Relaxed surfaces of Zr7Pt10 (Cmce)

Miller indices refer to the conventional cell with roughly a = 13.2 Å, b = 9.7 Å, c = 9.6 Å. A slab's termination, or an adsorbate's site, needn't be the most stable one. Unless it was free, the lattice is the bulk crystal's, which may come from another functional.

A (310) slab (60 Pt and 42 Zr atoms), relaxed in r2SCAN:
102
Lattice="9.6431 0 0 0 15.9346 0 0 0 27.1938" pbc="T T F"
Pt 9.16 9.019 7.842
Zr 7.846 4.668 8.163
Pt 7.092 7.37 8.291
Pt 2.016 8.116 8.382
Pt 9.177 15.665 8.439
Zr 7.345 10.783 8.53
Pt 7.91 2.065 8.583
Pt 0.794 3.63 8.555
Zr 2.277 10.773 8.615
Zr 4.905 13.402 8.556
Pt 7.572 13.514 8.62
Zr 5.205 2.679 8.751
Zr 4.665 8.228 9.039
Pt 9.61 6.38 9.085
Pt 2.149 13.499 9.055
Pt 5.095 5.416 9.326
Zr 1.672 1.073 9.401
Pt 4.824 10.93 9.605
Pt 9.579 11.716 9.581
Pt 3.934 15.431 10.048
Zr 6.744 15.884 9.969
Pt 3.021 3.422 10.184
Zr 2.441 6.118 10.271
Zr 0.037 8.937 10.408
Pt 6.934 3.712 10.571
Zr 9.611 14.23 10.619
Pt 6.825 9.231 10.687
Zr 7.235 6.478 10.811
Pt 2.865 9.314 10.878
Zr 9.641 3.786 10.991
Pt 5.887 13.358 10.998
Pt 5.027 1.74 11.204
Zr 3.186 12.539 11.322
Pt 0.024 0.993 11.522
Pt 4.682 7.231 11.639
Pt 0.162 6.507 11.938
Zr 7.887 11.501 11.936
Pt 0.968 10.876 12.183
Pt 2.082 15.032 12.208
Zr 4.851 4.509 12.322
Pt 7.688 15.121 12.411
Zr 2.515 1.895 12.485
Zr 4.98 9.81 12.591
Pt 2.119 4.664 12.723
Zr 7.285 1.946 12.755
Pt 8.542 8.868 12.94
Zr 4.906 15.289 12.899
Pt 7.74 4.772 13.012
Zr 1.809 8.234 13.181
Pt 0.005 13.266 13.197
Pt 4.952 12.47 13.485
Pt 0.131 2.877 13.709
Pt 4.827 2.081 13.996
Zr 6.63 7.113 14.012
Pt 2.918 10.575 14.182
Zr 0.085 0.058 14.294
Pt 3.72 6.479 14.254
Zr 2.464 13.401 14.439
Pt 6.94 10.683 14.471
Zr 0.158 5.537 14.603
Zr 7.336 13.452 14.709
Pt 2.866 0.225 14.783
Zr 0.03 10.838 14.872
Pt 6.904 0.314 14.986
Pt 5.79 4.47 15.011
Zr 3.065 3.846 15.258
Pt 4.983 8.84 15.256
Pt 9.503 8.116 15.555
Pt 4.845 14.353 15.672
Zr 8.008 2.808 15.872
Pt 0.205 13.607 15.99
Pt 1.066 1.989 16.196
Zr 4.82 11.561 16.202
Pt 7.687 6.033 16.315
Zr 2.413 8.869 16.383
Pt 2.004 6.116 16.507
Zr 4.79 1.117 16.575
Pt 2.112 11.635 16.623
Zr 4.859 6.41 16.786
Zr 7.263 9.228 16.923
Pt 7.842 11.925 17.01
Pt 8.756 15.85 17.146
Zr 1.922 15.397 17.224
Pt 4.758 3.631 17.613
Pt 0.002 4.417 17.589
Zr 6.494 14.273 17.793
Pt 0.273 9.931 17.868
Pt 6.971 1.847 18.139
Pt 4.788 8.967 18.109
Zr 9.487 7.118 18.154
Zr 0.384 12.668 18.443
Pt 2.751 1.832 18.574
Zr 0.084 1.945 18.638
Zr 7.099 4.574 18.579
Pt 5.615 11.716 18.639
Pt 3.089 13.282 18.611
Zr 2.523 4.563 18.664
Pt 6.838 7.23 18.811
Pt 4.355 15.616 18.755
Pt 2.27 7.977 18.903
Zr 3.024 10.679 19.031
Pt 4.339 6.328 19.352
